Relaxed point defects in Hf4TiN5 (R-3m)

Each is one defect in a periodic cell, named by the atoms that it adds and removes. Nearby atoms may have rearranged, and its site needn't be the most stable one. Unless it was free, the lattice is the bulk crystal's, which may come from another functional.

O in place of one N atom (Hf36N44OTi9), relaxed in r2SCAN:
90
Lattice="4.7539 8.234 0 -9.5078 0 0 0 -1.8298 12.8785" pbc="T T T"
Ti 0 5.479 0.001
Ti -7.82 2.8 0.076
Ti -1.688 2.8 0.076
Ti -4.754 8.115 0.071
N -7.936 0.919 1.185
N -4.754 0.921 1.213
N -1.572 0.919 1.185
N 0 3.649 1.183
N -6.334 3.665 1.215
N -3.174 3.665 1.215
N -4.754 6.398 1.215
N -1.592 6.4 1.215
N 1.592 6.4 1.215
Hf 0 1.834 2.449
Hf -4.754 4.575 2.446
Hf -6.348 1.816 2.483
Hf -3.16 1.816 2.483
Hf -1.567 4.574 2.491
Hf 1.567 4.574 2.491
Hf -3.158 7.335 2.486
Hf 0 7.317 2.46
Hf 3.158 7.335 2.486
N -6.33 -0.003 3.81
N -3.178 -0.003 3.81
N 0 -0.003 3.8
N -1.588 2.741 3.806
N 1.588 2.741 3.806
N -4.754 2.752 3.8
N -3.178 5.487 3.797
N 0 5.505 3.804
N 3.178 5.487 3.797
Hf -7.93 0.916 5.133
Hf -4.754 0.915 5.129
Hf -1.577 0.916 5.133
Hf -6.34 3.665 5.139
Hf -3.168 3.665 5.139
Hf 0 3.661 5.122
Hf -4.754 6.401 5.147
Hf -1.585 6.398 5.122
Hf 1.585 6.398 5.122
N -7.915 -0.912 6.432
N -1.592 -0.912 6.432
N -6.333 1.829 6.43
N -3.175 1.829 6.43
N 0 1.836 6.444
N -4.754 4.563 6.432
N -1.579 4.575 6.447
N 1.579 4.575 6.447
N 0 7.317 6.439
Hf -6.347 0.006 7.749
Hf -3.161 0.006 7.749
Hf -4.754 2.748 7.746
Hf -1.592 2.733 7.742
Hf 1.592 2.733 7.742
Hf -3.182 5.493 7.74
Hf 3.182 5.493 7.74
Hf 0 -0.006 7.751
Hf 0 5.493 7.77
N -7.936 0.915 9.092
N -4.754 0.913 9.074
N -1.572 0.915 9.092
N -6.343 3.661 9.074
N -3.164 3.661 9.074
N 0 3.661 9.075
N -4.754 6.412 9.095
N -1.579 6.399 9.078
N 1.579 6.399 9.078
Hf -7.872 -0.943 10.356
Hf -4.754 -0.91 10.419
Hf -1.636 -0.943 10.356
Hf -6.336 1.829 10.4
Hf -3.172 1.829 10.4
Hf 0 1.888 10.366
Hf -4.754 4.572 10.405
Hf -1.591 4.574 10.418
Hf 1.591 4.574 10.418
O 0 -0.002 11.607
N -6.358 0.006 11.67
N -3.15 0.006 11.67
N -4.754 2.744 11.674
N -1.58 2.724 11.667
N 1.58 2.724 11.667
N -3.184 5.506 11.671
N 0 5.489 11.672
N 3.184 5.506 11.671
Ti -6.349 -1.823 12.876
Ti -3.158 -1.823 12.876
Ti -4.754 0.899 12.854
Ti -3.149 3.668 12.856
Ti 3.149 3.668 12.856
